Relaxed structures from a DFT study of CO adsorbed on Mo(110) precovered with 8.9 C per nm²

They can include metastable forms and reference structures, such as a clean host or a free molecule. Learned potentials proposed many of the starting structures, and made any amorphous part.

A slab (C11Mo64O), relaxed in rev-vdW-DF2 with the first 32 atoms held:
76
Lattice="10.9074 0 0 -3.6358 10.2836 0 0 0 22.5" pbc="T T F"
Mo 0 0 6
Mo 2.727 0 6
Mo 5.454 0 6
Mo 8.181 0 6
Mo -0.909 2.571 6
Mo 1.818 2.571 6
Mo 4.545 2.571 6
Mo 7.272 2.571 6
Mo -1.818 5.142 6
Mo 0.909 5.142 6
Mo 3.636 5.142 6
Mo 6.363 5.142 6
Mo -2.727 7.713 6
Mo 0 7.713 6
Mo 2.727 7.713 6
Mo 5.454 7.713 6
Mo 0.909 1.285 8.226
Mo 3.636 1.285 8.226
Mo 6.363 1.285 8.226
Mo 9.089 1.285 8.226
Mo 0 3.856 8.226
Mo 2.727 3.856 8.226
Mo 5.454 3.856 8.226
Mo 8.181 3.856 8.226
Mo -0.909 6.427 8.226
Mo 1.818 6.427 8.226
Mo 4.545 6.427 8.226
Mo 7.272 6.427 8.226
Mo -1.818 8.998 8.226
Mo 0.909 8.998 8.226
Mo 3.636 8.998 8.226
Mo 6.363 8.998 8.226
Mo -3.541 10.225 10.327
Mo 2.72 0.002 10.425
Mo 5.377 0.021 10.374
Mo 1.808 2.547 10.41
Mo 4.547 2.603 10.421
Mo -1.787 5.159 10.367
Mo 5.48 7.75 10.384
Mo 7.238 2.588 10.542
Mo 0.891 5.14 10.535
Mo 3.613 5.138 10.519
Mo 6.349 5.177 10.479
Mo 8.168 7.636 10.454
Mo 0.005 7.727 10.45
Mo 8.164 0.024 10.601
Mo 2.748 7.74 10.564
Mo 9.977 2.573 10.671
C 9.822 0.804 11.825
C 2.983 9.374 11.871
Mo 3.579 1.282 12.581
Mo 2.187 3.607 12.642
Mo 5.259 3.755 12.631
Mo 8.161 4.313 12.631
C 6.535 5.514 12.608
Mo 4.878 6.643 12.649
Mo -1.905 8.863 12.617
Mo 6.422 9.132 12.611
Mo 6.204 0.987 12.665
Mo -0.796 6.418 12.658
C 0.713 5.016 12.756
Mo 2.129 6.492 12.817
Mo 0.836 9.03 12.8
C 3.611 5.027 12.883
Mo 0.803 1.179 12.98
C 7.018 2.718 13.116
Mo 8.835 1.712 13.274
Mo 3.684 8.844 13.695
C -0.964 10.229 13.702
Mo -0.544 3.837 13.847
Mo 7.515 6.795 13.781
C 5.638 7.963 14.05
C -1.849 5.481 14.176
C 1.984 8.035 14.159
C -0.191 1.707 14.544
O 9.772 2.185 15.284

A slab (C11Mo64O), relaxed in rev-vdW-DF2 with the first 32 atoms held:
76
Lattice="10.9074 0 0 -3.6358 10.2836 0 0 0 22.5" pbc="T T F"
Mo 0 0 6
Mo 2.727 0 6
Mo 5.454 0 6
Mo 8.181 0 6
Mo -0.909 2.571 6
Mo 1.818 2.571 6
Mo 4.545 2.571 6
Mo 7.272 2.571 6
Mo -1.818 5.142 6
Mo 0.909 5.142 6
Mo 3.636 5.142 6
Mo 6.363 5.142 6
Mo -2.727 7.713 6
Mo 0 7.713 6
Mo 2.727 7.713 6
Mo 5.454 7.713 6
Mo 0.909 1.285 8.226
Mo 3.636 1.285 8.226
Mo 6.363 1.285 8.226
Mo 9.089 1.285 8.226
Mo 0 3.856 8.226
Mo 2.727 3.856 8.226
Mo 5.454 3.856 8.226
Mo 8.181 3.856 8.226
Mo -0.909 6.427 8.226
Mo 1.818 6.427 8.226
Mo 4.545 6.427 8.226
Mo 7.272 6.427 8.226
Mo -1.818 8.998 8.226
Mo 0.909 8.998 8.226
Mo 3.636 8.998 8.226
Mo 6.363 8.998 8.226
Mo -3.581 10.234 10.305
Mo 5.37 0.03 10.355
Mo 1.783 2.538 10.431
Mo -1.772 5.149 10.388
Mo 0.027 7.715 10.419
Mo 5.495 7.753 10.363
Mo 9.924 2.542 10.549
Mo 4.514 2.583 10.495
Mo 7.213 2.594 10.519
Mo 0.901 5.117 10.547
Mo 3.627 5.133 10.513
Mo 6.373 5.173 10.485
Mo -2.698 7.672 10.529
Mo -0.927 10.273 10.461
Mo 8.131 0.004 10.578
Mo 2.767 7.729 10.555
C 9.706 0.813 11.764
C 2.988 9.39 11.852
Mo 5.344 3.793 12.641
C 6.624 5.536 12.608
Mo -0.751 6.464 12.643
Mo 4.949 6.67 12.63
Mo -1.834 8.986 12.575
Mo 6.452 9.165 12.592
Mo 6.217 1.016 12.67
Mo 0.738 1.241 12.701
Mo 3.591 1.169 12.663
Mo 2.275 3.684 12.738
Mo 8.246 4.308 12.692
Mo 0.937 8.943 12.65
C 0.703 4.992 12.781
Mo 2.168 6.495 12.839
C 3.693 5.084 12.906
C 7.055 2.727 13.178
Mo 8.869 1.714 13.324
Mo 3.748 8.875 13.67
C 2.166 2.025 13.824
Mo 7.548 6.878 13.765
C 2.082 8.033 14.146
C 5.716 7.979 14.063
Mo -0.458 4.033 14.165
C -1.771 5.536 14.202
C 10.092 1.972 14.829
O -0.259 2.57 15.763

A slab (C11Mo64O), relaxed in rev-vdW-DF2 with the first 32 atoms held:
76
Lattice="10.9074 0 0 -3.6358 10.2836 0 0 0 22.5" pbc="T T F"
Mo 0 0 6
Mo 2.727 0 6
Mo 5.454 0 6
Mo 8.181 0 6
Mo -0.909 2.571 6
Mo 1.818 2.571 6
Mo 4.545 2.571 6
Mo 7.272 2.571 6
Mo -1.818 5.142 6
Mo 0.909 5.142 6
Mo 3.636 5.142 6
Mo 6.363 5.142 6
Mo -2.727 7.713 6
Mo 0 7.713 6
Mo 2.727 7.713 6
Mo 5.454 7.713 6
Mo 0.909 1.285 8.226
Mo 3.636 1.285 8.226
Mo 6.363 1.285 8.226
Mo 9.089 1.285 8.226
Mo 0 3.856 8.226
Mo 2.727 3.856 8.226
Mo 5.454 3.856 8.226
Mo 8.181 3.856 8.226
Mo -0.909 6.427 8.226
Mo 1.818 6.427 8.226
Mo 4.545 6.427 8.226
Mo 7.272 6.427 8.226
Mo -1.818 8.998 8.226
Mo 0.909 8.998 8.226
Mo 3.636 8.998 8.226
Mo 6.363 8.998 8.226
Mo -3.537 10.243 10.341
Mo 5.38 0.038 10.357
Mo 1.789 2.523 10.421
Mo 4.528 2.592 10.442
Mo -1.792 5.151 10.382
Mo 0.011 7.713 10.434
Mo 5.499 7.749 10.385
Mo -0.906 10.276 10.431
Mo 0.889 5.12 10.527
Mo 3.612 5.129 10.518
Mo 6.359 5.18 10.506
Mo 8.181 7.651 10.464
Mo 8.137 0.004 10.618
Mo 7.226 2.6 10.568
Mo 9.952 2.561 10.583
Mo 2.745 7.72 10.567
C 9.806 0.82 11.804
C 2.949 9.37 11.864
Mo 3.548 1.211 12.623
Mo 2.189 3.605 12.646
Mo 5.261 3.763 12.632
C 6.572 5.503 12.642
Mo -0.816 6.421 12.624
Mo 4.895 6.63 12.645
Mo -1.854 8.94 12.641
Mo 6.456 9.141 12.572
Mo 6.157 0.996 12.668
Mo 8.235 4.327 12.697
C 0.687 4.996 12.732
Mo 0.915 8.936 12.662
Mo 2.136 6.463 12.842
C 3.621 5.021 12.927
Mo 0.749 1.295 12.972
C 7.045 2.732 13.027
Mo 8.814 1.664 13.264
Mo 3.717 8.874 13.664
C 2.317 0.186 13.781
Mo 7.518 6.84 13.788
C 5.682 7.956 14.008
Mo -0.456 3.926 14.053
C 2.052 8.031 14.14
C -0.502 1.948 14.378
C -1.836 5.641 14.468
O -1.173 5.144 15.493

A slab (C10Mo64), relaxed in rev-vdW-DF2 with the first 32 atoms held:
74
Lattice="10.9074 0 0 -3.6358 10.2836 0 0 0 22.5" pbc="T T F"
Mo 0 0 6
Mo 2.727 0 6
Mo 5.454 0 6
Mo 8.181 0 6
Mo -0.909 2.571 6
Mo 1.818 2.571 6
Mo 4.545 2.571 6
Mo 7.272 2.571 6
Mo -1.818 5.142 6
Mo 0.909 5.142 6
Mo 3.636 5.142 6
Mo 6.363 5.142 6
Mo -2.727 7.713 6
Mo 0 7.713 6
Mo 2.727 7.713 6
Mo 5.454 7.713 6
Mo 0.909 1.285 8.226
Mo 3.636 1.285 8.226
Mo 6.363 1.285 8.226
Mo 9.089 1.285 8.226
Mo 0 3.856 8.226
Mo 2.727 3.856 8.226
Mo 5.454 3.856 8.226
Mo 8.181 3.856 8.226
Mo -0.909 6.427 8.226
Mo 1.818 6.427 8.226
Mo 4.545 6.427 8.226
Mo 7.272 6.427 8.226
Mo -1.818 8.998 8.226
Mo 0.909 8.998 8.226
Mo 3.636 8.998 8.226
Mo 6.363 8.998 8.226
Mo -3.54 10.235 10.326
Mo 5.383 0.034 10.351
Mo 1.792 2.522 10.408
Mo 4.527 2.588 10.448
Mo -1.792 5.164 10.368
Mo 0.012 7.721 10.442
Mo 5.487 7.739 10.363
Mo -0.909 10.268 10.446
Mo 0.902 5.139 10.525
Mo 3.612 5.129 10.519
Mo 6.368 5.173 10.516
Mo 8.18 7.654 10.453
Mo 8.142 0.022 10.588
Mo 7.223 2.603 10.559
Mo 2.745 7.731 10.555
Mo 9.972 2.595 10.72
C 9.794 0.775 11.795
C 2.978 9.374 11.867
Mo 6.443 9.094 12.546
Mo 6.132 1.012 12.648
Mo 3.523 1.229 12.637
Mo 2.197 3.64 12.61
Mo 5.291 3.775 12.636
Mo -0.844 6.422 12.562
Mo 4.921 6.629 12.64
Mo 8.254 4.319 12.664
C 6.593 5.507 12.732
Mo -1.842 8.943 12.665
Mo 0.949 8.966 12.683
C 0.73 5.098 12.762
Mo 2.166 6.508 12.846
Mo 0.719 1.266 12.937
C 3.636 5.043 12.89
C 7.065 2.73 13.054
Mo 8.752 1.539 13.275
Mo -0.4 3.749 13.745
Mo 3.75 8.916 13.696
C 2.312 0.197 13.802
Mo 7.445 6.978 13.784
C 5.639 7.973 14.072
C 2.069 8.069 14.157
C -0.569 1.861 14.38
